Relaxed structures: amorphous SiO2/HfO2 with an oxide layer of 75% Ce and 25% Y

Each slab has the added oxide between SiO2 below and HfO2 above. Learned potentials melted, quenched and relaxed it. DFT then relaxed only its middle, for up to 12 steps.

A slab (Ce6Hf24O111Si24Y2), relaxed in r2SCAN:
167
Lattice="10.5 0 0 0 10.5 0 0 0 29" pbc="T T F"
O 9.397 2.346 5.048
O 0.727 4.237 5.082
O 8.346 4.826 5.055
Si 9.644 3.925 5.45
O 1.41 1.772 5.518
O 10.32 10.194 5.539
O 3.377 3.662 5.726
O 6.551 6.678 5.662
Si 10.37 1.303 5.834
Si 1.814 3.294 5.928
O 2.364 9.515 6.043
Si 7.235 5.285 6.172
O 6.019 4.172 6.317
O 4.699 8.564 6.267
Si 0.819 9.331 6.494
O 4.219 6.012 6.587
Si 4.443 4.417 6.709
Si 5.361 7.169 6.654
O 0.429 7.787 6.822
O 9.6 4.135 7.037
Si 3.451 9.07 7.171
O 9.992 1.498 7.416
O 1.483 3.366 7.526
O 7.773 5.666 7.681
O 2.749 7.837 8.009
O 0.869 9.965 7.994
O 4.112 3.984 8.234
Si 0.24 4.218 8.155
Si 1.226 7.245 8.171
O 5.928 7.349 8.182
O 4.053 10.207 8.174
O 0.948 5.666 8.267
Si 10.428 0.563 8.669
Si 7.099 6.526 8.914
O 9.019 10.416 9.079
O 6.467 0.527 9.213
Si 4.847 0.333 9.436
O 9.96 3.712 9.465
Si 3.708 3.319 9.636
O 4.276 1.828 9.664
O 8.096 7.574 9.668
O 0.786 7.674 9.672
Si 7.856 0.495 10.017
O 0.73 1.058 9.956
O 6.381 5.624 10.045
O 2.154 3.205 10.122
O 8.331 1.909 10.697
O 4.274 4.278 10.773
O 4.624 10.031 10.796
Si 9.257 3.304 10.878
Si 1.327 2.129 10.998
Si 8.264 8.254 11.149
Si 5.227 5.513 11.166
O 7.852 9.861 11.212
O 4.291 6.826 11.308
Si 0.789 7.446 11.28
O 8.501 4.428 11.651
O 9.809 8.086 11.663
O 0.066 2.808 11.762
O 2.106 8.233 11.87
O 0.734 5.982 11.984
O 2.226 1.516 12.21
O 7.411 7.484 12.258
O 5.552 2.364 12.504
Si 3.47 7.578 12.5
O 5.717 5.087 12.641
Ce 4.554 0.44 12.751
Y 9.015 5.986 13.108
O 4.454 8.618 13.257
O 0.188 0.334 13.428
Si 5.505 3.668 13.431
O 6.4 0.019 13.649
Ce 8.517 0.705 13.551
O 3.034 6.596 13.733
Si 1.592 1.031 13.755
Ce 1.838 4.816 13.86
O 2.862 0.113 14.197
Y 6.536 8.304 14.212
O 4.072 3.685 14.254
O 10.298 4.517 14.298
O 8.518 9.29 14.324
O 6.789 3.667 14.449
O 10.193 7.22 14.508
O 1.496 2.398 14.628
O 7.351 6.257 14.774
O 8.992 1.79 15.249
Si 6.964 4.879 15.543
Ce 9.968 8.546 15.92
Ce 3.155 8.681 15.922
O 5.32 9.026 15.933
Ce 10.281 3.201 16.065
O 2.069 4.629 16.064
O 1.174 10.099 16.14
O 5.511 4.931 16.295
O 4.981 1.724 16.387
Hf 3.912 3.341 16.367
O 1.445 7.466 16.412
O 8.224 4.52 16.517
O 7.905 9.816 16.968
Hf 5.848 0.048 17.228
O 3.522 6.794 17.526
O 2.583 2.25 17.59
O 3.452 10.036 17.568
Hf 1.592 6.045 17.812
O 9.891 7.014 17.837
Hf 1.704 0.445 17.884
O 10.329 1.738 17.917
O 0.001 4.505 17.931
O 6.965 6.927 17.962
O 7.176 1.5 18.067
Hf 5.177 5.886 18.237
O 4.007 4.193 18.283
Hf 8.509 5.452 18.385
Hf 8.831 0.293 18.456
O 0.212 9.673 18.564
O 6.621 4.486 18.779
O 5.802 9.626 18.958
Hf 6.997 2.746 19.617
Hf 3.237 2.816 19.58
Hf 0.05 3.039 19.605
Hf 10.221 8.014 19.619
Hf 6.819 8.131 19.636
O 1.388 6.878 19.656
O 8.52 9.278 19.744
O 8.799 3.995 19.754
O 1.722 4.085 19.818
O 1.689 1.414 19.929
O 5.117 1.997 19.984
O 5.302 6.74 20.044
O 8.736 1.526 20.103
O 8.619 6.725 20.08
O 3.408 2.711 21.707
O 6.908 2.713 21.708
O 10.402 2.715 21.71
O 3.407 7.963 21.72
O 6.908 7.965 21.721
O 10.4 7.966 21.722
O 3.409 0.184 21.905
O 6.91 0.185 21.908
O 10.409 0.187 21.908
O 3.41 5.438 21.911
O 6.911 5.438 21.913
O 10.41 5.44 21.915
Hf 1.659 1.3 22.191
Hf 5.161 1.299 22.191
Hf 8.659 1.303 22.194
Hf 1.659 6.553 22.205
Hf 5.161 6.551 22.204
Hf 8.659 6.556 22.208
Hf 3.41 3.962 23.294
Hf 6.911 3.962 23.296
Hf 10.41 3.964 23.297
Hf 3.409 9.218 23.3
Hf 6.909 9.217 23.302
Hf 10.408 9.219 23.303
O 1.658 2.67 23.662
O 5.159 2.669 23.663
O 8.658 2.67 23.668
O 1.663 5.11 23.728
O 5.16 5.109 23.727
O 8.661 5.111 23.729
O 1.657 7.923 23.675
O 5.158 7.922 23.677
O 8.656 7.923 23.683
O 1.66 10.365 23.722
O 5.158 10.365 23.723
O 8.659 10.367 23.725

A slab (Ce6Hf24O111Si24Y2), relaxed in r2SCAN:
167
Lattice="10.5 0 0 0 10.5 0 0 0 30" pbc="T T F"
O 9.19 0.723 5.487
O 6.332 1.3 5.467
O 3.861 0.31 5.63
O 1.359 10.039 5.713
O 3.289 8.157 5.894
O 3.444 5.372 6.046
Si 7.74 1.018 6.241
Si 4.929 1.329 6.32
Si 2.856 9.693 6.276
Si 10.483 0.13 6.358
O 4.402 2.863 6.4
Si 3.821 6.833 6.673
O 5.456 6.79 6.69
O 1.947 3.514 7.045
Si 3.469 4.04 6.996
O 7.414 4.981 6.96
O 7.447 10.14 7.023
O 8.003 7.577 7.056
O 0.426 1.409 7.229
O 7.867 2.301 7.228
O 9.841 3.925 7.194
O 9.927 9.384 7.232
Si 6.879 6.454 7.384
Si 0.567 2.962 7.62
Si 8.284 3.799 7.655
Si 8.409 9.022 7.661
O 5.157 0.792 7.854
O 3.045 9.826 7.906
O 3.082 6.84 8.151
O 3.98 4.497 8.501
O 5.314 8.679 8.674
Si 4.472 10.071 8.68
O 6.716 6.516 9.004
O 0.556 2.949 9.238
O 8.104 3.951 9.247
Si 3.409 5.788 9.336
O 8.279 9.181 9.253
O 9.491 0.864 9.819
Si 5.729 7.5 9.795
O 4.715 0.209 10.222
O 2.212 5.383 10.318
O 4.462 6.601 10.259
Si 10.126 2.223 10.412
Si 8.638 10.144 10.485
O 6.316 2.494 10.572
Si 7.491 3.598 10.664
O 7.255 0.139 11.149
Si 5.853 1.008 11.16
O 8.889 2.973 11.245
O 6.556 7.707 11.164
O 7.054 4.951 11.432
O 9.617 9.395 11.554
O 0.419 1.872 11.805
Si 2.276 4.771 11.832
O 8.952 6.83 11.766
Si 7.375 6.483 11.934
O 3.204 3.512 12.005
O 0.726 4.452 12.252
Si 9.734 8.04 12.497
O 0.811 7.696 12.645
O 5.473 1.283 12.707
O 2.747 5.991 12.879
Si 0.203 3.089 12.963
O 2.675 10.396 13.308
O 6.951 6.591 13.459
Y 3.597 2.211 13.686
O 4.996 8.656 13.709
Si 1.685 6.902 13.781
Y 0.487 0.163 13.903
O 9.409 3.359 13.881
O 8.812 0.549 13.984
O 1.243 2.42 14.036
O 9.287 8.495 13.967
Si 3.607 9.352 14.161
Ce 7.508 2.049 14.349
Ce 4.925 6.173 14.295
O 4.746 4.074 14.451
O 2.608 8.039 14.524
O 0.981 6.033 14.904
Ce 7.254 8.976 14.908
O 3.886 10.168 15.516
O 6.716 0.342 15.777
O 6.339 7.323 15.798
O 3.137 2.304 15.877
O 6.849 3.137 15.872
Ce 0.558 3.989 15.971
O 0.883 0.289 16.061
O 4.019 6.068 16.13
O 9.593 2.147 16.839
O 9.439 4.839 16.827
Hf 2.965 0.506 17.02
Ce 4.371 3.799 16.96
O 2.107 4.684 17.106
O 7.859 8.933 17.221
Si 0.142 1.028 17.344
Hf 7.894 3.789 17.537
O 6.416 5.14 17.531
Ce 2.377 6.929 17.496
Hf 6.3 7.187 17.791
Hf 6.559 0.081 17.936
O 4.506 1.339 17.928
O 2.79 9.129 17.938
O 5.355 9.014 17.968
O 1.421 1.784 18.102
O 7.151 1.989 18.263
O 0.358 7.53 18.444
O 10.32 10.457 18.502
O 4.405 6.858 18.565
Hf 9.19 8.767 18.912
O 4.305 3.737 19.008
O 7.894 7.038 19.066
O 8.118 3.882 19.524
O 2.318 5.798 19.535
O 7.958 10.348 19.484
Hf 4.128 9.173 19.701
O 5.468 0.215 19.9
O 2.823 0.317 20.104
Hf 4.364 1.947 20.055
Hf 7.837 1.814 20.199
Hf 1.161 1.466 20.25
Hf 0.76 6.753 20.332
Hf 4.289 6.126 20.427
Hf 7.932 5.628 20.523
O 9.762 2.166 20.637
O 5.482 7.945 20.626
O 2.498 2.789 20.749
O 5.994 5.282 20.715
O 9.905 5.427 20.676
O 6.099 2.615 20.848
O 2.692 7.98 20.771
O 9.755 8.263 20.756
O 0.847 1.525 22.402
O 4.343 1.526 22.404
O 7.846 1.526 22.403
O 0.847 6.776 22.406
O 4.344 6.775 22.407
O 7.843 6.777 22.407
O 0.844 4.047 22.595
O 4.345 4.048 22.599
O 7.845 4.048 22.598
O 0.844 9.297 22.597
O 4.348 9.3 22.596
O 7.844 9.297 22.6
Hf 2.594 2.93 22.887
Hf 6.094 2.93 22.888
Hf 9.594 2.929 22.887
Hf 2.595 8.18 22.89
Hf 6.093 8.179 22.893
Hf 9.594 8.18 22.892
Hf 0.845 0.264 23.983
Hf 4.346 0.264 23.985
Hf 7.845 0.263 23.986
Hf 0.845 5.513 23.985
Hf 4.344 5.514 23.988
Hf 7.845 5.514 23.986
O 6.096 1.548 24.355
O 9.594 1.55 24.356
O 2.593 1.554 24.36
O 2.592 4.362 24.414
O 6.096 4.358 24.417
O 9.595 4.36 24.415
O 2.594 6.804 24.363
O 6.092 6.799 24.363
O 9.595 6.801 24.36
O 2.596 9.614 24.413
O 6.094 9.608 24.422
O 9.595 9.61 24.418

A slab (Ce6Hf24O111Si24Y2), relaxed in r2SCAN:
167
Lattice="10.5 0 0 0 10.5 0 0 0 29" pbc="T T F"
O 3.067 4.83 5.125
O 5.625 4.54 5.245
O 4.667 7.1 5.193
O 2.52 8.545 5.32
O 5.421 1.825 5.505
O 1.335 2.779 5.534
Si 4.436 5.567 5.639
O 4.965 9.688 5.638
O 0.708 10.421 5.577
O 0.04 7.7 5.655
O 9.241 5.176 5.765
Si 4.02 8.399 5.929
O 3.071 0.876 6.026
O 7.597 3.036 6.004
Si 1.106 8.886 6.037
Si 1.522 1.25 6.14
Si 5.995 3.208 6.11
Si 2.011 4.146 6.167
Si 4.64 0.647 6.271
Si 10.241 6.297 6.433
O 1.077 5.396 6.621
Si 8.636 4.002 6.735
O 4.352 5.691 7.26
O 9.753 3.099 7.476
O 2.792 3.655 7.52
O 5.402 3.393 7.634
O 3.855 8.33 7.559
O 1.115 1.322 7.685
O 1.316 8.785 7.664
O 5.012 0.699 7.855
O 7.817 4.798 7.891
O 9.558 6.74 7.852
Si 4.153 4.334 8.119
Si 10.461 2.067 8.493
Si 2.661 8.774 8.581
Si 8.626 5.834 8.82
O 9.429 0.989 8.992
Si 4.721 0.045 9.331
O 3.137 10.135 9.264
O 7.423 6.832 9.387
O 8.211 9.253 9.404
O 5.634 9.207 9.515
O 0.743 2.811 9.679
O 4.379 4.555 9.678
O 2.333 7.698 9.741
Si 8.476 0.213 10.007
O 9.308 4.979 10.013
Si 6.996 8.324 9.986
O 7.121 1.098 10.082
O 4.556 1.278 10.521
Ce 6.406 2.922 10.879
Si 1.367 2.769 11.161
Si 3.842 4.756 11.226
O 0.847 6.071 11.168
Si 2.089 7.112 11.216
O 2.607 3.772 11.304
O 9.2 0.091 11.437
O 1.976 1.318 11.54
Si 10.109 5.076 11.451
O 3.444 6.27 11.567
O 6.907 8.276 11.561
Si 3.552 0.89 11.927
O 0.148 3.572 11.956
O 5.131 4.351 12.089
O 3.988 9.887 12.121
O 7.66 2.789 12.303
O 1.81 8.213 12.334
O 9.105 5.534 12.59
Si 9.211 10.429 13.034
Y 5.749 9.121 13.202
O 3.925 1.723 13.259
O 10.126 9.075 13.433
O 10.056 1.139 13.689
O 7.763 10.292 13.74
Si 1.209 8.518 13.798
Ce 9.038 3.213 14.122
O 4.359 7.704 14.067
O 7.008 7.417 14.156
Ce 4.97 5.836 14.254
Ce 8.926 7.031 14.266
O 3.188 5.024 14.613
O 0.818 7.218 14.674
O 1.887 9.72 14.655
O 7.325 4.622 14.815
O 10.331 4.43 14.889
O 5.472 0.034 15.123
Ce 3.522 0.889 15.367
Ce 0.061 0.134 15.862
O 1.601 1.74 15.861
O 8.759 1.663 15.915
Y 1.586 5.124 16.031
O 8.903 9.209 16.005
Hf 7.264 10.455 16.058
Si 7.264 5.268 16.32
O 8.532 6.338 16.331
O 5.818 6.021 16.431
O 2.902 3.892 17.366
O 7.489 4.092 17.415
O 6.605 9.099 17.361
O 3.411 1.052 17.594
O 7.221 1.081 17.748
O 0.079 3.588 17.705
O 0.424 6.335 17.686
O 3.449 6.396 17.729
O 0.37 8.937 17.691
O 3.583 8.893 17.762
O 0.014 1.071 17.879
Hf 9.066 7.55 18.009
Hf 1.804 2.381 18.078
Hf 8.82 2.438 18.101
Hf 5.274 7.567 18.056
Hf 1.958 7.73 18.334
O 7.197 6.729 18.431
O 5.291 3.885 19.222
Hf 3.573 4.893 19.207
O 8.772 9.18 19.207
Hf 0.136 4.957 19.35
Hf 3.681 10.33 19.309
Hf 6.93 10.284 19.328
Hf 6.918 4.937 19.379
Hf 0.095 10.208 19.403
O 1.843 3.773 19.638
O 8.774 3.902 19.551
O 5.355 8.998 19.56
O 1.858 1.112 19.738
O 5.155 6.347 19.743
O 9.293 6.523 19.721
O 1.879 9.121 19.749
O 5.325 1.005 19.809
O 8.855 1.182 19.78
O 1.863 6.345 19.821
O 0.105 5.218 21.447
O 3.602 5.216 21.448
O 7.102 5.217 21.446
O 0.104 10.468 21.445
O 3.602 10.466 21.446
O 7.104 10.467 21.443
O 0.105 2.495 21.64
O 3.604 2.494 21.64
O 7.103 2.493 21.639
O 0.105 7.744 21.64
O 3.604 7.742 21.643
O 7.105 7.743 21.639
Hf 1.853 1.381 21.93
Hf 5.353 1.38 21.929
Hf 8.854 1.381 21.928
Hf 1.853 6.63 21.932
Hf 5.354 6.63 21.931
Hf 8.854 6.63 21.93
Hf 0.105 3.966 23.029
Hf 3.604 3.965 23.031
Hf 7.104 3.965 23.03
Hf 0.104 9.217 23.03
Hf 3.605 9.216 23.03
Hf 7.105 9.216 23.027
O 1.852 0.011 23.404
O 5.355 0.011 23.403
O 8.852 0.01 23.401
O 1.851 5.261 23.406
O 5.354 5.262 23.405
O 8.854 5.259 23.403
O 1.855 2.818 23.454
O 5.354 2.82 23.454
O 8.853 2.818 23.453
O 1.854 8.069 23.456
O 5.356 8.071 23.453
O 8.854 8.069 23.455

A slab (Ce6Hf24O111Si24Y2), relaxed in r2SCAN:
167
Lattice="10.5 0 0 0 10.5 0 0 0 29" pbc="T T F"
O 4.816 9.271 5.126
O 5.303 1.534 5.253
O 2.946 6.941 5.349
O 7.318 10.379 5.338
O 1.127 8.597 5.44
O 5.71 4.229 5.553
Si 5.718 0.02 5.7
O 1.994 0.681 5.77
O 5.503 6.865 5.834
Si 4.252 7.87 5.842
O 0.053 6.23 5.917
Si 1.434 7.113 6.035
O 9.991 10.393 6.043
Si 5.011 2.874 6.135
O 3.381 3.003 6.101
O 7.854 5.862 6.052
O 0.699 2.908 6.21
Si 8.499 0.38 6.349
O 8.59 2.023 6.327
Si 6.28 5.552 6.341
Si 1.025 9.971 6.269
Si 2.096 2.129 6.526
Si 9.253 5.872 6.885
Si 9.8 2.844 7.057
O 5.594 0.103 7.323
O 3.852 8.416 7.309
O 9.397 4.352 7.423
O 5.571 2.79 7.679
O 1.685 7.072 7.655
O 1.512 9.627 7.799
O 8.112 10.235 7.793
O 6.005 5.307 7.942
O 2.183 1.842 8.13
O 9.069 6.907 8.148
Si 2.499 8.381 8.191
O 10.091 1.973 8.393
Si 6.66 10.375 8.505
Si 5.738 3.947 8.818
O 6.202 8.91 9.062
Si 0.999 1.956 9.23
O 4.241 4.05 9.487
O 2.911 8.633 9.7
O 6.864 3.528 9.831
Si 9.046 6.614 9.789
O 6.786 0.785 9.86
O 1.558 3.333 9.972
O 8.909 5.039 10.117
O 0.855 0.746 10.252
O 7.661 7.235 10.394
Si 3.104 3.458 10.456
Si 6.387 8.207 10.483
O 10.374 7.073 10.584
O 4.947 7.478 10.909
Si 7.848 4.165 10.951
Si 3.45 8.334 11.188
O 8.958 0.232 11.274
O 3.473 2.1 11.349
Si 7.35 0.385 11.368
Si 0.049 0.136 11.514
O 6.733 9.342 11.605
O 3.228 4.385 11.839
O 2.325 7.289 11.761
O 0.53 9.158 11.815
O 8.543 3.102 11.916
O 6.85 4.924 12.002
Si 0.684 7.553 11.953
O 3.847 9.502 12.168
O 6.754 1.08 12.691
O 0.546 0.964 12.789
Si 3.442 2.967 12.76
Ce 4.95 5.838 12.802
O 0.139 7.012 13.355
Y 5.404 9.919 13.644
O 2.081 2.85 13.662
O 5.703 7.694 13.652
O 4.672 2.91 13.772
Ce 7.542 3.448 13.877
Si 0.717 2.006 13.955
O 3.33 5.861 14.033
O 9.805 2.709 14.273
O 6.159 5.257 14.572
O 4.021 0.214 15.241
O 8.683 4.89 15.236
O 8.727 0.063 15.443
Y 10.029 6.573 15.436
O 1.021 1.434 15.457
Hf 6.137 7.085 15.523
O 6.16 9.158 15.82
Ce 3.413 2.116 15.911
O 7.676 2.624 15.916
Hf 3.085 5.846 15.967
Hf 9.517 1.709 16.1
O 8.032 7.327 16.088
O 1.178 5.25 16.151
O 4.287 7.415 16.249
O 4.248 4.302 16.304
Ce 8.072 9.387 17.067
Ce 7.89 4.54 17.265
Ce 4.407 9.65 17.329
O 10.138 8.271 17.409
O 4.725 1.714 17.491
O 2.442 0.461 17.731
O 6.107 5.948 17.669
O 2.475 8.359 17.74
O 9.861 0.462 17.792
O 9.71 3.065 17.762
O 2.564 3.172 17.821
O 9.749 5.698 17.828
O 2.826 5.653 18.118
O 6.347 10.349 18.134
Hf 0.96 4.478 18.215
Hf 0.965 9.577 18.229
Hf 4.571 4.288 18.366
O 6.496 3.392 18.49
O 7.927 8.163 19.069
O 4.637 8.152 19.163
Hf 5.986 1.521 19.298
Hf 9.676 7.054 19.34
Hf 9.836 1.729 19.425
Hf 2.714 1.759 19.366
Hf 6.295 6.986 19.447
Hf 2.804 7.197 19.404
O 0.934 2.997 19.669
O 0.907 8.247 19.74
O 7.963 1.046 19.819
O 4.322 2.947 19.794
O 0.909 5.724 19.823
O 0.912 0.438 19.864
O 4.312 0.401 19.858
O 4.569 5.7 19.899
O 7.976 5.732 19.861
O 2.689 1.648 21.512
O 6.184 1.644 21.513
O 9.689 1.643 21.518
O 2.691 6.897 21.52
O 6.186 6.894 21.522
O 9.686 6.893 21.522
O 2.683 4.371 21.714
O 6.185 4.37 21.714
O 9.689 4.367 21.713
O 2.685 9.622 21.717
O 6.187 9.616 21.712
O 9.686 9.618 21.709
Hf 0.935 0.234 21.999
Hf 4.437 0.231 22
Hf 7.936 0.232 21.999
Hf 0.936 5.482 22.007
Hf 4.435 5.484 22.007
Hf 7.938 5.483 22.005
Hf 2.685 2.894 23.099
Hf 6.184 2.896 23.097
Hf 9.687 2.897 23.1
Hf 2.686 8.147 23.104
Hf 6.187 8.145 23.104
Hf 9.687 8.15 23.101
O 0.944 1.601 23.472
O 4.438 1.601 23.471
O 7.929 1.605 23.469
O 0.934 4.041 23.532
O 4.432 4.042 23.528
O 7.938 4.043 23.524
O 0.942 6.854 23.476
O 4.436 6.851 23.482
O 7.938 6.853 23.477
O 0.932 9.294 23.526
O 4.437 9.291 23.525
O 7.937 9.295 23.525

A slab (Ce6Hf24O111Si24Y2), relaxed in r2SCAN:
167
Lattice="10.5 0 0 0 10.5 0 0 0 29" pbc="T T F"
O 3.835 1.949 5.008
O 5.42 7.312 5.006
O 4.566 9.791 5.09
O 7.179 9.641 5.168
O 4.214 4.76 5.254
O 2.009 0.063 5.441
O 2.869 7.014 5.545
O 0.617 8.298 5.498
O 9.753 10.49 5.499
O 0.619 5.64 5.634
Si 5.799 8.831 5.572
Si 3.579 0.453 5.651
Si 4.319 6.324 5.75
O 7.817 1.751 5.857
Si 3.627 3.347 5.853
Si 8.202 0.136 5.98
O 2.006 3.444 6.031
Si 0.658 9.84 5.996
O 9.778 3.491 6.141
Si 1.352 7.005 6.094
Si 0.667 4.243 6.464
Si 8.435 2.931 6.841
O 3.978 0.544 7.229
O 4.425 3.103 7.249
O 5.976 8.555 7.165
O 7.401 4.099 7.365
O 4.625 6.351 7.352
O 0.725 9.852 7.605
O 8.092 10.269 7.574
O 1.272 7.04 7.727
O 9.214 6.018 7.784
Si 4.677 1.736 8.088
O 0.771 4.534 8.062
O 8.822 2.155 8.208
Si 5.634 7.336 8.178
O 6.238 1.427 8.412
Si 0.202 6.022 8.407
Si 7.946 5.223 8.478
Si 7.788 0.97 8.623
O 6.863 6.361 8.628
O 2.797 8.854 8.927
Si 1.421 9.678 9.05
O 4.03 1.973 9.558
O 5.104 7.933 9.567
O 1.76 0.62 9.754
O 8.379 4.659 9.943
O 0.039 6.37 9.97
O 7.828 0.351 10.082
O 0.496 8.941 10.141
Si 3.793 8.62 10.21
Si 3.138 0.978 10.515
O 4.117 10.176 10.677
Si 10.227 7.748 10.888
O 8.673 8.31 10.861
Si 8.107 9.782 11.278
O 3.15 7.84 11.418
Ce 9.576 4.843 11.83
O 3.187 1.741 11.925
O 9.916 2.771 11.9
O 5.399 4.257 11.93
Ce 5.538 2.111 12.035
O 6.666 9.635 12.005
O 9.221 0.093 12.117
O 0.012 7.012 12.289
Si 9.116 1.602 12.735
O 7.556 2.133 12.679
Si 4.953 4.696 13.438
Y 2.865 7.875 13.53
Si 6.056 9.629 13.545
O 5.258 0.555 13.659
O 3.863 5.833 13.761
O 2.395 9.984 13.773
O 9.929 4.767 13.94
O 5.105 8.375 13.913
O 4.68 3.127 13.974
O 9.645 1.416 14.219
O 1.626 3.178 14.154
Ce 2.798 1.34 14.323
O 6.205 5.128 14.414
O 7.406 9.59 14.434
Si 0.522 4.007 14.933
O 9.081 7.556 15.203
Si 8.182 8.806 15.624
Ce 5.2 6.762 15.734
O 1.131 5.246 15.85
O 3.19 7.779 15.867
Ce 5.955 3.123 16.025
O 1.315 1.045 16.113
O 10.036 3.354 16.061
Hf 9.768 1.295 16.186
O 4.49 4.715 16.435
Y 9.422 5.822 16.366
O 3.858 2 16.468
O 8.958 9.893 16.541
O 6.976 8.137 16.579
O 7.69 1.824 16.687
O 7.447 4.8 16.748
Ce 2.624 4.891 17.568
Hf 2.524 1.175 17.746
Hf 2.818 8.364 17.838
O 3.865 10.07 17.806
O 4.284 6.822 17.858
O 1.392 9.876 18.228
O 9.851 1.39 18.311
O 1.654 3.049 18.264
O 6.119 3.062 18.333
O 1.532 6.728 18.26
O 6.358 10.227 18.315
O 9.303 7.593 18.526
O 9.555 5.022 18.603
Hf 7.52 8.495 18.575
Hf 7.684 1.286 18.677
Hf 7.531 4.621 18.733
O 6.773 6.544 18.744
O 3.833 4.78 19.479
O 8.564 10.054 19.513
O 3.707 1.453 19.553
O 8.446 2.98 19.634
Hf 10.488 3.102 19.637
Hf 0.113 6.604 19.69
O 3.755 8.352 19.741
Hf 0.036 10.166 19.698
Hf 4.87 10.15 19.68
Hf 5.011 6.62 19.77
Hf 4.848 3.059 19.925
O 0.893 1.381 20.333
O 6.214 1.365 20.31
O 0.931 4.811 20.317
O 6.242 8.437 20.254
O 6.212 4.769 20.36
O 0.803 8.383 20.354
O 4.995 3.119 21.949
O 10.249 3.103 21.95
O 4.998 6.609 21.949
O 4.996 10.107 21.942
O 10.246 10.112 21.944
O 10.253 6.606 21.951
O 2.273 3.113 22.148
O 7.523 3.113 22.143
O 2.276 6.611 22.144
O 7.528 6.607 22.138
O 2.273 10.112 22.137
O 7.52 10.108 22.148
Hf 1.158 1.361 22.43
Hf 6.411 1.361 22.43
Hf 1.16 4.862 22.436
Hf 6.407 4.862 22.433
Hf 1.161 8.362 22.428
Hf 6.41 8.356 22.43
Hf 3.744 3.113 23.534
Hf 8.994 3.108 23.532
Hf 3.746 6.612 23.534
Hf 8.993 6.607 23.531
Hf 3.744 10.111 23.525
Hf 8.996 10.108 23.529
O 5.037 1.363 23.897
O 10.287 1.356 23.904
O 5.038 4.864 23.908
O 10.287 4.857 23.906
O 5.038 8.362 23.901
O 10.288 8.363 23.898
O 2.597 1.36 23.956
O 7.848 1.362 23.957
O 2.597 4.864 23.965
O 7.846 4.862 23.96
O 2.597 8.365 23.955
O 7.847 8.354 23.957
